Relaxed structures from a DFT study of the C40 TaSi2(0001) / 6.7 O atoms per nm² / C40 TaSi2(0001) junction

They can include metastable forms and reference structures, such as a clean host or a free molecule. Learned potentials proposed many of the starting structures, and made any amorphous part.

The stack (4 O, 64 Si and 32 Ta atoms), relaxed in r2SCAN under constraints:
100
Lattice="8.2734 0 0 -4.1367 7.1649 0 0 0 36" pbc="T T F"
Si 0.758 1.194 6.5
Si 3.379 1.194 6.5
Ta 6.205 1.194 6.5
Si -0.758 3.582 6.5
Ta 2.068 3.582 6.5
Si 4.894 3.582 6.5
Ta -2.068 5.971 6.5
Si 0.758 5.971 6.5
Si 3.379 5.971 6.5
Ta 4.137 0 8.686
Si 1.413 0.059 8.686
Si 2.724 2.329 8.686
Ta 0 2.388 8.686
Si 5.55 2.447 8.686
Si -1.413 4.718 8.686
Si 1.413 4.836 8.686
Ta 4.137 4.777 8.686
Si 2.724 7.106 8.686
Si 2.72 0.053 10.872
Si 1.415 2.33 10.872
Ta 4.138 2.389 10.887
Si 6.854 2.445 10.859
Si -2.721 4.726 10.875
Ta -0.004 4.781 10.86
Si 2.723 4.833 10.875
Si 1.418 7.109 10.869
Ta -4.134 7.163 10.866
Si 0.745 1.219 13.035
Ta 6.193 1.19 13.045
Si -0.737 3.568 13.028
Ta 2.072 3.589 13.047
Si 3.382 1.163 13.085
Si 4.888 3.609 13.073
Ta -2.077 5.984 13.073
Si 0.759 5.974 13.067
Si 3.364 5.965 13.07
Si -1.242 4.714 15.153
Si 6.896 0.009 15.343
Ta 0.042 2.403 15.305
Si 2.786 2.374 15.285
Si 5.594 2.417 15.272
Ta 4.134 4.786 15.26
Ta 0.038 7.139 15.288
Si 1.404 0.071 15.368
Si 1.367 4.79 15.391
O -3.116 6.264 16.779
O 0.046 2.449 17.271
Si 4.592 3.337 17.302
Si 3.595 6.168 17.525
Si 3.724 1.013 17.596
Si 0.673 5.914 17.642
Ta 6.499 1.473 17.652
Ta 1.946 3.443 17.652
O 2.132 1.352 17.938
O 6.109 3.607 17.95
Si -0.672 6.024 19.739
Si 4.897 1.284 19.822
Ta 2.261 6.039 19.781
Si -0.514 1.237 19.939
Si 3.541 3.571 19.856
Si 0.699 3.719 19.915
Si -3.248 6.046 19.898
Ta 2.174 1.253 19.992
Ta -1.969 3.62 19.985
Ta 4.237 0.053 22.049
Si 1.439 4.846 22.037
Si 1.412 0.042 22.128
Si 7.069 0.048 22.054
Ta 0.119 2.446 22.149
Si 2.942 2.443 22.11
Si 5.555 2.437 22.118
Si -1.189 4.828 22.12
Ta 4.249 4.822 22.09
Si 0.769 1.187 24.306
Ta 6.327 1.246 24.292
Si 3.604 1.29 24.282
Ta 2.181 3.646 24.283
Si 4.903 3.584 24.288
Si -0.535 3.704 24.301
Ta -1.955 6.022 24.302
Si 0.774 5.986 24.271
Si 3.59 6.076 24.282
Si -0.54 1.189 26.478
Ta 2.184 1.248 26.478
Si 4.907 1.307 26.478
Ta -1.953 3.636 26.478
Si 3.597 3.577 26.478
Si 0.771 3.695 26.478
Si -0.54 5.965 26.478
Ta 2.184 6.025 26.478
Si -3.366 6.084 26.478
Si 1.426 0.054 28.664
Ta 4.252 0.054 28.664
Si 7.078 0.054 28.664
Ta 0.115 2.442 28.664
Si 2.942 2.442 28.664
Si 5.563 2.442 28.664
Si -1.195 4.83 28.664
Si 1.426 4.83 28.664
Ta 4.252 4.83 28.664

The stack (4 O, 62 Si and 31 Ta atoms), relaxed in r2SCAN under constraints:
97
Lattice="8.2734 0 0 -4.1367 7.1649 0 0 0 36" pbc="T T F"
Si 0.758 1.194 6.5
Si 3.379 1.194 6.5
Ta 6.205 1.194 6.5
Si -0.758 3.582 6.5
Ta 2.068 3.582 6.5
Si 4.894 3.582 6.5
Ta -2.068 5.971 6.5
Si 0.758 5.971 6.5
Si 3.379 5.971 6.5
Ta 4.137 0 8.686
Si 1.413 0.059 8.686
Si 2.724 2.329 8.686
Ta 0 2.388 8.686
Si 5.55 2.447 8.686
Si -1.413 4.718 8.686
Si 1.413 4.836 8.686
Ta 4.137 4.777 8.686
Si 2.724 7.106 8.686
Ta -0.003 0.01 10.872
Si 2.716 0.054 10.873
Si 1.417 2.357 10.896
Ta 4.137 2.391 10.864
Si -1.417 2.455 10.864
Si -2.723 4.727 10.878
Ta -0.001 4.776 10.868
Si 2.724 4.812 10.89
Si 1.414 7.101 10.862
Si 3.375 1.168 13.032
Ta 6.197 1.2 13.025
Si 0.773 5.981 13.035
Si 0.744 1.222 13.077
Si -0.746 3.562 13.074
Si 4.9 3.59 13.06
Ta -2.084 5.981 13.073
Si 3.383 5.98 13.064
Ta 2.087 3.574 13.161
Si 5.378 2.33 15.229
Si -1.23 4.826 15.221
Ta 4.235 4.818 15.197
Ta 0.038 7.149 15.206
Si 2.789 7.127 15.233
Ta -0.124 2.367 15.309
Si 1.436 4.911 15.336
Si 1.34 0.073 15.358
Si 2.756 2.181 15.362
O 2.505 2.549 17.013
O -0.333 2.482 17.339
Ta -2.07 3.637 17.291
O 4.115 4.552 17.331
Si -1.648 6.261 17.308
Si 2.431 4.167 17.356
O -0.09 6.993 17.362
Ta -0.135 2.291 19.337
Si -2.855 7.062 19.31
Si 5.404 2.238 19.427
Si 1.349 4.563 19.427
Ta 0.032 7.002 19.43
Si 2.797 2.198 19.527
Ta 4.155 4.6 19.538
Si -1.423 4.738 19.51
Si 2.814 7.017 19.464
Si 7.511 1.024 21.63
Ta 2.059 0.992 21.69
Si 4.883 0.994 21.66
Si 0.714 3.355 21.65
Si 3.354 3.391 21.674
Ta 6.196 3.392 21.691
Si -0.749 5.823 21.666
Ta 2.07 5.774 21.653
Si 4.906 5.785 21.67
Si 6.839 2.145 23.864
Ta 4.117 2.194 23.863
Si 1.393 2.258 23.86
Si 2.697 4.537 23.861
Ta -0.018 4.583 23.858
Si 5.527 4.646 23.86
Si -1.435 6.925 23.872
Si 1.396 7.029 23.852
Ta 4.111 6.979 23.859
Si 5.53 2.148 26.047
Ta -0.019 2.207 26.047
Si 2.704 2.266 26.047
Si 1.394 4.536 26.047
Ta 4.117 4.595 26.047
Si -1.432 4.654 26.047
Si -2.743 6.924 26.047
Ta -0.019 6.983 26.047
Si 2.704 7.042 26.047
Ta 2.049 1.012 28.232
Si 4.875 1.012 28.232
Si 7.496 1.012 28.232
Si 0.738 3.401 28.232
Si 3.36 3.401 28.232
Ta 6.186 3.401 28.232
Si -0.777 5.789 28.232
Ta 2.049 5.789 28.232
Si 4.875 5.789 28.232

The stack (4 O, 64 Si and 32 Ta atoms), relaxed in r2SCAN under constraints:
100
Lattice="8.2734 0 0 -4.1367 7.1649 0 0 0 36" pbc="T T F"
Si 0.758 1.194 6.5
Si 3.379 1.194 6.5
Ta 6.205 1.194 6.5
Si -0.758 3.582 6.5
Ta 2.068 3.582 6.5
Si 4.894 3.582 6.5
Ta -2.068 5.971 6.5
Si 0.758 5.971 6.5
Si 3.379 5.971 6.5
Ta 4.137 0 8.686
Si 1.413 0.059 8.686
Si 2.724 2.329 8.686
Ta 0 2.388 8.686
Si 5.55 2.447 8.686
Si -1.413 4.718 8.686
Si 1.413 4.836 8.686
Ta 4.137 4.777 8.686
Si 2.724 7.106 8.686
Si 2.724 0.055 10.869
Si 1.412 2.331 10.872
Ta 4.134 2.389 10.875
Si 6.855 2.437 10.87
Si -2.723 4.725 10.871
Ta 0.003 4.787 10.872
Si 2.724 4.827 10.881
Si 1.419 7.121 10.872
Ta 4.135 7.151 10.871
Si 0.769 1.185 13.045
Si -0.753 3.577 13.024
Si 3.365 1.18 13.08
Ta 6.241 1.184 13.082
Ta 2.038 3.581 13.079
Si 4.901 3.599 13.066
Ta -2.065 5.979 13.061
Si 0.751 6.005 13.068
Si 3.372 5.956 13.098
Ta 0.029 2.359 15.154
Si 2.854 2.449 15.249
Si 5.438 2.376 15.202
Si -1.316 4.701 15.231
Ta 4.067 0 15.324
Si 1.344 4.843 15.279
Ta 4.179 4.803 15.295
Si -2.86 7.109 15.348
Si 2.771 7.118 15.428
O 0.171 2.016 17.191
O 3.776 0.069 17.272
Si 5.417 3.256 17.372
Si 1.577 4.147 17.623
Ta -1.797 5.717 17.583
Si 3.725 5.873 17.639
Si 7.045 1.241 17.736
Ta 2.224 1.502 17.665
O 4.021 2.535 17.994
O 0.014 4.71 17.957
Si 5.447 4.678 19.841
Si 2.686 4.861 19.823
Si 1.226 2.435 19.896
Si -1.376 7.143 19.887
Ta 4.061 7.144 19.876
Ta 4.069 2.371 20.038
Si 6.869 2.425 19.969
Ta -0.1 4.803 20.006
Si 1.266 7.15 19.986
Si 0.689 1.19 22.109
Ta 2.013 3.582 22.116
Ta -2.149 5.975 22.126
Si 3.312 6.004 22.101
Si 3.294 1.187 22.159
Ta 6.13 1.205 22.172
Si -0.841 3.601 22.179
Si 4.814 3.57 22.176
Si 0.705 5.979 22.162
Ta 4.063 -0.001 24.346
Si 1.338 0.055 24.33
Si 2.645 2.339 24.33
Ta -0.07 2.384 24.343
Si 5.475 2.449 24.346
Si -1.488 4.734 24.338
Si 1.347 4.822 24.335
Ta 4.061 4.789 24.339
Si 2.656 7.111 24.337
Ta 8.201 0.004 26.526
Si 2.651 0.064 26.526
Si 1.34 2.334 26.526
Ta 4.064 2.393 26.526
Si 6.788 2.452 26.526
Si 5.477 4.722 26.526
Ta -0.073 4.781 26.526
Si 2.651 4.84 26.526
Si 1.34 7.11 26.526
Si 0.685 1.199 28.711
Si 3.306 1.199 28.711
Ta 6.132 1.199 28.711
Si -0.83 3.587 28.711
Ta 1.996 3.587 28.711
Si 4.822 3.587 28.711
Ta -2.141 5.975 28.711
Si 0.685 5.975 28.711
Si 3.306 5.975 28.711

One of the parted halves (24 Si and 12 Ta atoms), relaxed in r2SCAN with the first 18 atoms held:
36
Lattice="8.2734 0 0 -4.1367 7.1649 0 0 0 36" pbc="T T F"
Si 0.758 1.194 6.5
Si 3.379 1.194 6.5
Ta 6.205 1.194 6.5
Si -0.758 3.582 6.5
Ta 2.068 3.582 6.5
Si 4.894 3.582 6.5
Ta -2.068 5.971 6.5
Si 0.758 5.971 6.5
Si 3.379 5.971 6.5
Ta 4.137 0 8.686
Si 1.413 0.059 8.686
Si 2.724 2.329 8.686
Ta 0 2.388 8.686
Si 5.55 2.447 8.686
Si -1.413 4.718 8.686
Si 1.413 4.836 8.686
Ta 4.137 4.777 8.686
Si 2.724 7.106 8.686
Ta -0.003 0.01 10.853
Si 2.708 0.07 10.884
Si 1.427 2.335 10.889
Ta 4.134 2.399 10.859
Si 6.845 2.457 10.887
Si -2.708 4.722 10.885
Ta -0.001 4.784 10.856
Si 2.709 4.846 10.888
Si 1.429 7.11 10.886
Ta 6.215 1.194 12.985
Ta 2.085 3.583 12.987
Ta -2.052 5.971 12.983
Si 0.658 1.191 13.141
Si 3.504 1.181 13.138
Si -0.65 3.59 13.141
Si 4.806 3.589 13.141
Si 0.643 5.986 13.139
Si 3.513 5.97 13.138

One of the parted halves (4 O, 34 Si and 17 Ta atoms), relaxed in r2SCAN with the first 18 atoms held:
55
Lattice="8.2734 0 0 -4.1367 7.1649 0 0 0 36" pbc="T T F"
Si -0.48 1.072 24.234
Ta 2.243 1.131 24.234
Si 4.967 1.19 24.234
Ta -1.893 3.519 24.234
Si 3.656 3.46 24.234
Si 0.83 3.579 24.234
Si -0.48 5.849 24.234
Ta 2.243 5.908 24.234
Si -3.306 5.967 24.234
Ta 0.175 2.325 26.42
Si 3.001 2.325 26.42
Si 5.622 2.325 26.42
Si -1.136 4.714 26.42
Si 1.486 4.714 26.42
Ta 4.312 4.714 26.42
Si -2.651 7.102 26.42
Ta 0.175 7.102 26.42
Si 3.001 7.102 26.42
O -0.983 2.541 14.333
O 3.197 4.826 14.292
O 1.732 6.966 14.29
O 0.546 4.605 14.637
Si 1.872 5.504 15.068
Si -0.687 3.806 15.348
Ta 6.289 1.277 15.403
Ta 4.6 4.505 15.53
Si 3.887 2.021 15.91
Si -1.843 6.3 15.93
Si -0.369 1.097 17.444
Si 0.963 3.456 17.577
Ta 2.324 5.854 17.63
Si 5.154 1.045 17.724
Ta 2.285 1.116 17.726
Ta -1.819 3.502 17.657
Si 3.53 3.559 17.701
Si -0.307 5.819 17.675
Si -3.366 6 17.696
Ta 0.156 2.329 19.831
Si 5.619 2.34 19.843
Si -1.141 4.714 19.832
Si 1.486 4.715 19.84
Si 3.015 7.101 19.812
Si 3.005 2.313 19.878
Ta 4.32 4.711 19.905
Si -2.659 7.116 19.877
Ta 0.153 7.11 19.881
Si 0.821 1.09 22.049
Ta 6.38 1.13 22.044
Si -0.478 3.569 22.04
Si 0.834 5.847 22.047
Ta -1.886 5.905 22.043
Si 3.653 5.974 22.049
Si 3.663 1.188 22.063
Ta 2.244 3.524 22.051
Si 4.97 3.457 22.062

One of the parted halves (1 O, 24 Si and 12 Ta atoms), relaxed in r2SCAN with the first 18 atoms held:
37
Lattice="8.2734 0 0 -4.1367 7.1649 0 0 0 36" pbc="T T F"
Si 0.758 1.194 6.5
Si 3.379 1.194 6.5
Ta 6.205 1.194 6.5
Si -0.758 3.582 6.5
Ta 2.068 3.582 6.5
Si 4.894 3.582 6.5
Ta -2.068 5.971 6.5
Si 0.758 5.971 6.5
Si 3.379 5.971 6.5
Ta 4.137 0 8.686
Si 1.413 0.059 8.686
Si 2.724 2.329 8.686
Ta 0 2.388 8.686
Si 5.55 2.447 8.686
Si -1.413 4.718 8.686
Si 1.413 4.836 8.686
Ta 4.137 4.777 8.686
Si 2.724 7.106 8.686
Si -1.422 2.472 10.841
Ta 4.121 7.162 10.827
Si 2.705 0.068 10.894
Si 1.411 2.304 10.908
Ta 4.132 2.391 10.898
Si -2.701 4.745 10.855
Ta 0.012 4.771 10.881
Si 2.713 4.844 10.879
Si 1.394 7.118 10.884
Ta 6.243 1.224 12.935
Si -0.43 3.266 13.041
Ta 2.127 3.585 12.988
Ta -2.062 6.002 13.032
Si 4.957 3.766 13.107
Si 0.647 1.035 13.181
Si 0.892 5.961 13.215
Si 3.449 6.037 13.16
Si 3.84 1.781 13.583
O -0.496 6.127 14.181

One of the parted halves (3 O, 34 Si and 17 Ta atoms), relaxed in r2SCAN with the first 18 atoms held:
54
Lattice="8.2734 0 0 -4.1367 7.1649 0 0 0 36" pbc="T T F"
Si -0.48 1.072 24.234
Ta 2.243 1.131 24.234
Si 4.967 1.19 24.234
Ta -1.893 3.519 24.234
Si 3.656 3.46 24.234
Si 0.83 3.579 24.234
Si -0.48 5.849 24.234
Ta 2.243 5.908 24.234
Si -3.306 5.967 24.234
Ta 0.175 2.325 26.42
Si 3.001 2.325 26.42
Si 5.622 2.325 26.42
Si -1.136 4.714 26.42
Si 1.486 4.714 26.42
Ta 4.312 4.714 26.42
Si -2.651 7.102 26.42
Ta 0.175 7.102 26.42
Si 3.001 7.102 26.42
O 3.105 4.834 14.291
O 1.757 7.049 14.358
O 0.44 4.594 14.619
Si 1.767 5.525 15.049
Si -0.889 3.727 15.168
Ta 6.302 1.429 15.44
Ta 4.572 4.481 15.441
Si 3.893 2.041 15.908
Si -1.827 6.158 15.956
Si -0.355 1.128 17.41
Si 0.968 3.491 17.619
Ta 2.303 5.864 17.624
Ta 2.292 1.102 17.708
Si 5.169 1.06 17.699
Ta -1.826 3.511 17.7
Si 3.543 3.583 17.668
Si -0.3 5.775 17.694
Si -3.4 5.988 17.665
Ta 0.161 2.324 19.833
Si 5.617 2.333 19.843
Si -1.144 4.717 19.847
Si 1.492 4.718 19.838
Si 3.01 7.105 19.807
Si 3.001 2.314 19.865
Ta 4.319 4.708 19.899
Si -2.655 7.108 19.863
Ta 0.15 7.113 19.874
Si 0.827 1.085 22.044
Ta 6.385 1.132 22.045
Ta 2.244 3.521 22.049
Si -0.477 3.569 22.038
Si 0.835 5.85 22.045
Ta -1.89 5.907 22.043
Si 3.65 5.972 22.046
Si 3.661 1.186 22.058
Si 4.971 3.457 22.056

One of the parted halves (4 O, 26 Si and 14 Ta atoms), relaxed in r2SCAN with the first 18 atoms held:
44
Lattice="8.2734 0 0 -4.1367 7.1649 0 0 0 36" pbc="T T F"
Si 0.758 1.194 6.5
Si 3.379 1.194 6.5
Ta 6.205 1.194 6.5
Si -0.758 3.582 6.5
Ta 2.068 3.582 6.5
Si 4.894 3.582 6.5
Ta -2.068 5.971 6.5
Si 0.758 5.971 6.5
Si 3.379 5.971 6.5
Ta 4.137 0 8.686
Si 1.413 0.059 8.686
Si 2.724 2.329 8.686
Ta 0 2.388 8.686
Si 5.55 2.447 8.686
Si -1.413 4.718 8.686
Si 1.413 4.836 8.686
Ta 4.137 4.777 8.686
Si 2.724 7.106 8.686
Si 2.697 0.054 10.843
Ta 0.013 4.761 10.817
Si 1.413 2.36 10.881
Ta 4.129 2.374 10.929
Si 6.855 2.431 10.882
Si -2.706 4.695 10.866
Si 2.709 4.805 10.909
Si 1.436 7.11 10.87
Ta 4.147 7.145 10.88
Si 0.544 6.126 12.931
Si 0.61 1.379 13.041
Si -0.774 3.549 13.05
Ta -2.061 5.983 13.002
Ta 6.221 1.202 13.072
Si 4.816 3.589 13.124
Ta 1.936 3.668 13.147
Si 3.279 1.189 13.182
Si 3.425 6.008 13.155
Si 6.007 2.844 15.135
O 1.412 4 15.082
O -2.216 6.261 15.064
Si 4.42 1.199 15.236
Ta 4.691 5.081 15.228
Ta 1.765 5.832 15.225
O 0.455 6.944 16.091
O 3.279 5.671 16.391

One of the parted halves (32 Si and 15 Ta atoms), relaxed in r2SCAN with the first 18 atoms held:
47
Lattice="8.2734 0 0 -4.1367 7.1649 0 0 0 36" pbc="T T F"
Si -0.48 1.072 24.234
Ta 2.243 1.131 24.234
Si 4.967 1.19 24.234
Ta -1.893 3.519 24.234
Si 3.656 3.46 24.234
Si 0.83 3.579 24.234
Si -0.48 5.849 24.234
Ta 2.243 5.908 24.234
Si -3.306 5.967 24.234
Ta 0.175 2.325 26.42
Si 3.001 2.325 26.42
Si 5.622 2.325 26.42
Si -1.136 4.714 26.42
Si 1.486 4.714 26.42
Ta 4.312 4.714 26.42
Si -2.651 7.102 26.42
Ta 0.175 7.102 26.42
Si 3.001 7.102 26.42
Si 0.155 2.339 15.982
Si -1.895 5.908 15.963
Ta 2.231 1.078 17.618
Si 5.001 1.078 17.581
Ta -1.891 3.577 17.612
Si 3.624 3.577 17.576
Si -0.322 5.935 17.623
Si 4.809 5.895 17.626
Si 7.559 1.021 17.661
Si 1.084 3.624 17.656
Ta 2.243 5.91 17.852
Ta 0.176 2.326 19.836
Si 3.002 2.333 19.787
Si 5.623 2.317 19.786
Si -1.129 4.711 19.79
Si -2.657 7.105 19.794
Si 1.466 4.72 19.916
Ta 4.328 4.702 19.895
Ta 0.162 7.113 19.898
Si 3.02 7.095 19.918
Si 0.842 1.077 22.025
Ta 6.378 1.141 22.05
Si 3.649 1.2 22.042
Ta 2.245 3.509 22.049
Si 4.975 3.45 22.042
Si -0.492 3.574 22.024
Ta -1.893 5.908 22.037
Si 0.822 5.855 22.066
Si 3.665 5.959 22.066

One of the parted halves (3 O, 26 Si and 14 Ta atoms), relaxed in r2SCAN with the first 18 atoms held:
43
Lattice="8.2734 0 0 -4.1367 7.1649 0 0 0 36" pbc="T T F"
Si 0.758 1.194 6.5
Si 3.379 1.194 6.5
Ta 6.205 1.194 6.5
Si -0.758 3.582 6.5
Ta 2.068 3.582 6.5
Si 4.894 3.582 6.5
Ta -2.068 5.971 6.5
Si 0.758 5.971 6.5
Si 3.379 5.971 6.5
Ta 4.137 0 8.686
Si 1.413 0.059 8.686
Si 2.724 2.329 8.686
Ta 0 2.388 8.686
Si 5.55 2.447 8.686
Si -1.413 4.718 8.686
Si 1.413 4.836 8.686
Ta 4.137 4.777 8.686
Si 2.724 7.106 8.686
Si 2.689 0.058 10.839
Si -2.7 4.702 10.845
Ta 8.262 0 10.866
Si 1.422 2.325 10.896
Ta 4.137 2.372 10.87
Si 6.848 2.404 10.871
Ta -0.002 4.747 10.883
Si 2.71 4.835 10.9
Si 1.433 7.138 10.881
Si 4.933 3.536 13.025
Ta -2.091 5.97 12.983
Si 0.563 6.1 12.993
Si 0.728 1.245 13.105
Si 3.346 1.163 13.118
Ta 2.028 3.636 13.055
Si 3.54 5.957 13.097
Ta 6.181 1.159 13.163
Si -0.661 3.47 13.182
Si 3.666 2.614 14.942
Si -0.451 5.013 15.04
O 6.147 0.788 15.17
Ta 2.044 6.108 15.153
Ta 4.933 4.803 15.288
O -1.665 4.589 16.177
O 3.53 5.621 16.291

One of the parted halves (1 O, 32 Si and 15 Ta atoms), relaxed in r2SCAN with the first 18 atoms held:
48
Lattice="8.2734 0 0 -4.1367 7.1649 0 0 0 36" pbc="T T F"
Si -0.48 1.072 24.234
Ta 2.243 1.131 24.234
Si 4.967 1.19 24.234
Ta -1.893 3.519 24.234
Si 3.656 3.46 24.234
Si 0.83 3.579 24.234
Si -0.48 5.849 24.234
Ta 2.243 5.908 24.234
Si -3.306 5.967 24.234
Ta 0.175 2.325 26.42
Si 3.001 2.325 26.42
Si 5.622 2.325 26.42
Si -1.136 4.714 26.42
Si 1.486 4.714 26.42
Ta 4.312 4.714 26.42
Si -2.651 7.102 26.42
Ta 0.175 7.102 26.42
Si 3.001 7.102 26.42
Si 0.228 2.317 15.895
Si -1.903 5.908 15.954
O 3.023 4.436 16.514
Si 5.043 1.047 17.523
Si 3.776 3.335 17.536
Ta 2.187 1.116 17.622
Ta -1.832 3.55 17.635
Si -0.295 5.914 17.595
Si 7.628 1.066 17.682
Ta 2.303 5.854 17.726
Si 0.796 3.579 17.753
Si -3.284 5.983 17.769
Si 2.975 2.325 19.804
Si 5.627 2.32 19.793
Si -1.134 4.726 19.811
Si -2.637 7.135 19.849
Ta 0.152 2.314 19.902
Si 1.493 4.725 19.873
Ta 4.32 4.706 19.871
Ta 0.166 7.114 19.868
Si 2.994 7.087 19.895
Ta 6.38 1.14 22.041
Si 3.656 1.195 22.041
Ta 2.245 3.514 22.036
Si 4.972 3.453 22.036
Si -0.487 3.591 22.048
Ta -1.896 5.908 22.043
Si 0.833 1.072 22.063
Si 0.825 5.856 22.054
Si 3.66 5.957 22.056

One of the parted halves (4 O, 27 Si and 14 Ta atoms), relaxed in r2SCAN with the first 18 atoms held:
45
Lattice="8.2734 0 0 -4.1367 7.1649 0 0 0 36" pbc="T T F"
Si 0.758 1.194 6.5
Si 3.379 1.194 6.5
Ta 6.205 1.194 6.5
Si -0.758 3.582 6.5
Ta 2.068 3.582 6.5
Si 4.894 3.582 6.5
Ta -2.068 5.971 6.5
Si 0.758 5.971 6.5
Si 3.379 5.971 6.5
Ta 4.137 0 8.686
Si 1.413 0.059 8.686
Si 2.724 2.329 8.686
Ta 0 2.388 8.686
Si 5.55 2.447 8.686
Si -1.413 4.718 8.686
Si 1.413 4.836 8.686
Ta 4.137 4.777 8.686
Si 2.724 7.106 8.686
Ta 4.125 7.155 10.832
Si 2.717 0.069 10.859
Si 1.415 2.356 10.866
Ta 4.154 2.431 10.864
Si 6.842 2.467 10.93
Si -2.687 4.742 10.887
Ta -0.004 4.788 10.875
Si 2.713 4.811 10.885
Si 1.42 7.097 10.892
Si 3.444 1.212 12.929
Si 0.58 1.223 12.973
Ta -2.034 6.051 13.038
Ta 6.151 1.152 13.095
Ta 2.014 3.542 13.055
Si 0.646 5.838 13.148
Si 3.608 5.955 13.06
Si -0.734 3.657 13.236
Si 4.848 3.665 13.16
Si 1.802 1.312 14.943
Ta 4.251 0.216 15.148
Si -1.011 2.025 15.2
Ta 2.498 5.213 15.186
Si 4.653 2.827 15.481
O 0.434 1.703 15.923
O 6.232 2.916 16.133
O 3.792 4.137 16.112
O 1.087 6.079 16.186

One of the parted halves (31 Si and 15 Ta atoms), relaxed in r2SCAN with the first 18 atoms held:
46
Lattice="8.2734 0 0 -4.1367 7.1649 0 0 0 36" pbc="T T F"
Si -0.48 1.072 24.234
Ta 2.243 1.131 24.234
Si 4.967 1.19 24.234
Ta -1.893 3.519 24.234
Si 3.656 3.46 24.234
Si 0.83 3.579 24.234
Si -0.48 5.849 24.234
Ta 2.243 5.908 24.234
Si -3.306 5.967 24.234
Ta 0.175 2.325 26.42
Si 3.001 2.325 26.42
Si 5.622 2.325 26.42
Si -1.136 4.714 26.42
Si 1.486 4.714 26.42
Ta 4.312 4.714 26.42
Si -2.651 7.102 26.42
Ta 0.175 7.102 26.42
Si 3.001 7.102 26.42
Si -1.894 5.908 15.945
Si -0.507 1.133 17.612
Si 5.232 1.123 17.628
Si 0.855 3.516 17.613
Si 3.39 3.526 17.627
Si -0.308 5.852 17.575
Si 4.793 5.961 17.576
Ta 2.188 1.126 17.694
Ta -1.84 3.523 17.694
Ta 2.242 5.907 17.801
Si 3.008 2.313 19.824
Si 5.615 2.335 19.825
Si -1.128 4.722 19.813
Si -2.659 7.092 19.813
Ta 0.175 2.324 19.899
Si 1.469 4.699 19.862
Ta 4.323 4.706 19.858
Ta 0.163 7.107 19.858
Si 3.016 7.115 19.862
Si 0.84 1.064 22.044
Ta 6.382 1.139 22.043
Si 3.652 1.185 22.04
Ta 2.241 3.511 22.043
Si 4.971 3.464 22.04
Si -0.49 3.585 22.044
Ta -1.894 5.907 22.042
Si 0.835 5.854 22.042
Si 3.651 5.961 22.042

One of the parted halves (1 O, 24 Si and 12 Ta atoms), relaxed in r2SCAN with the first 18 atoms held:
37
Lattice="8.2734 0 0 -4.1367 7.1649 0 0 0 36" pbc="T T F"
Si 0.758 1.194 6.5
Si 3.379 1.194 6.5
Ta 6.205 1.194 6.5
Si -0.758 3.582 6.5
Ta 2.068 3.582 6.5
Si 4.894 3.582 6.5
Ta -2.068 5.971 6.5
Si 0.758 5.971 6.5
Si 3.379 5.971 6.5
Ta 4.137 0 8.686
Si 1.413 0.059 8.686
Si 2.724 2.329 8.686
Ta 0 2.388 8.686
Si 5.55 2.447 8.686
Si -1.413 4.718 8.686
Si 1.413 4.836 8.686
Ta 4.137 4.777 8.686
Si 2.724 7.106 8.686
Ta -0.004 0.013 10.824
Si 1.42 7.075 10.836
Si 2.705 0.029 10.857
Si 1.418 2.311 10.895
Ta 4.143 2.366 10.908
Si 6.838 2.465 10.909
Si -2.705 4.724 10.867
Ta 0.021 4.749 10.87
Si 2.746 4.835 10.905
Ta 6.196 1.12 12.936
Ta 2.096 3.539 12.994
Ta -2.101 5.915 13.03
Si 3.442 0.881 13.108
Si 0.998 5.901 13.081
Si 3.53 6.008 13.14
Si 0.586 1.115 13.176
Si -0.53 3.367 13.225
Si 4.481 2.888 13.619
O -1.444 4.471 14.145

One of the parted halves (3 O, 34 Si and 17 Ta atoms), relaxed in r2SCAN with the first 18 atoms held:
54
Lattice="8.2734 0 0 -4.1367 7.1649 0 0 0 36" pbc="T T F"
Si -0.48 1.072 24.234
Ta 2.243 1.131 24.234
Si 4.967 1.19 24.234
Ta -1.893 3.519 24.234
Si 3.656 3.46 24.234
Si 0.83 3.579 24.234
Si -0.48 5.849 24.234
Ta 2.243 5.908 24.234
Si -3.306 5.967 24.234
Ta 0.175 2.325 26.42
Si 3.001 2.325 26.42
Si 5.622 2.325 26.42
Si -1.136 4.714 26.42
Si 1.486 4.714 26.42
Ta 4.312 4.714 26.42
Si -2.651 7.102 26.42
Ta 0.175 7.102 26.42
Si 3.001 7.102 26.42
O 0.999 5.983 13.971
O 3.169 4.489 14.142
O 0.777 3.44 14.712
Si 1.722 4.782 14.864
Si 5.812 2.258 15.43
Ta 4.558 4.507 15.438
Ta 0.493 7.08 15.438
Si -0.085 2.503 15.79
Si -1.899 6.318 15.797
Ta 2.202 5.862 17.501
Si 5.03 1.195 17.633
Si 3.597 3.453 17.558
Si -3.396 5.944 17.622
Si -0.513 1.025 17.702
Ta 2.234 1.121 17.694
Ta -1.833 3.527 17.687
Si 0.926 3.523 17.718
Si -0.415 5.869 17.69
Si 3.016 2.306 19.846
Si 5.606 2.33 19.848
Si -2.649 7.103 19.841
Ta 0.17 2.311 19.877
Si -1.136 4.7 19.866
Ta 4.304 4.704 19.865
Si 1.508 4.757 19.852
Ta 0.166 7.102 19.9
Si 2.967 7.052 19.851
Si 0.829 1.07 22.046
Ta 6.383 1.128 22.049
Ta 2.241 3.521 22.044
Si 4.971 3.465 22.047
Si -0.481 3.569 22.05
Ta -1.89 5.91 22.041
Si 3.665 5.959 22.048
Si 3.654 1.195 22.052
Si 0.829 5.849 22.058
